Crystal record: Ca2CrRh3 (R-3m)

Ca2CrRh3 was derived from Ca2MnRh3 (R-3m; itself a constructed crystal) by replacing Mn by Cr.

We optimised the atoms and lattice with plane-wave PBEsol in VASP, keeping the symmetry. We then ran r2SCAN (VASP) on the result. For comparison we relaxed it with the machine-learned potential SevenNet-0.

Computing times, on virtual CPUs of a shared Intel Xeon server
Method | k-points | One run
PBEsol (VASP) | 7×7×7 | not given
r2SCAN (VASP) | 7×7×7 | not given
SevenNet-0 | n/a | under 1 s on 1 CPU
PBEsol+DMFT (w2dynamics) | 10×10×10 | 11 min on 8 CPUs
One run is the wall time to compute the 12-atom cell from scratch, at fixed geometry with those k-points, plus any analysis of its bands, orbitals and charges, which differs between methods. DMFT's k-points and times are for primitive cells, which can have fewer atoms, and one run covers its bands and all the iterations of its loop.

The density of states is a broadened average over interpolated bands, and can be 20% or more from the value at the Fermi level itself. Bulk Ca2CrRh3 was computed with one antiparallel order, which can lower its symmetry. At its relaxed geometry under PBEsol, the parallel order ends about 160 meV per magnetic atom higher, and no other order was tried.

{"space_group": "R-3m (No. 166, hexagonal axes)", "abc_angstrom": [5.448, 5.448, 11.966], "angles": [90, 90, 120], "sites": [["Ca", "6c", 0, 0, 0.375], ["Cr", "3a", 0, 0, 0], ["Rh", "9d", 0, 0.5, 0.5]]}

Property | PBEsol | SevenNet-0 | r2SCAN
Formation energy (eV/atom) | −0.241 | −0.302 | n/a
Volume per atom (Å³) | 17.09 | 18.14 | n/a
Bulk modulus (GPa) | n/a | 109 | n/a
Density of states within 0.4 eV of E_F (states/eV per atom) | 0.77 | n/a | 0.63

It has no band gap in PBEsol, and the states at the Fermi level are mainly Rh d and Cr d. Dynamical mean-field theory (PBEsol+DMFT in w2dynamics; U = 4.5 eV and J = 0.7 eV on Cr d; U = 4.5 eV and J = 0.67 eV on Rh d) describes the paramagnet at 600 K. Such results depend on U and J. The paramagnet is a bad metal, in which d electrons of Cr scatter too strongly to form quasiparticles, so it has no mass enhancement. It has unscreened d moments of up to 3.5 μB.

At 0 K, SevenNet-0 finds a vibration that is very soft or unstable.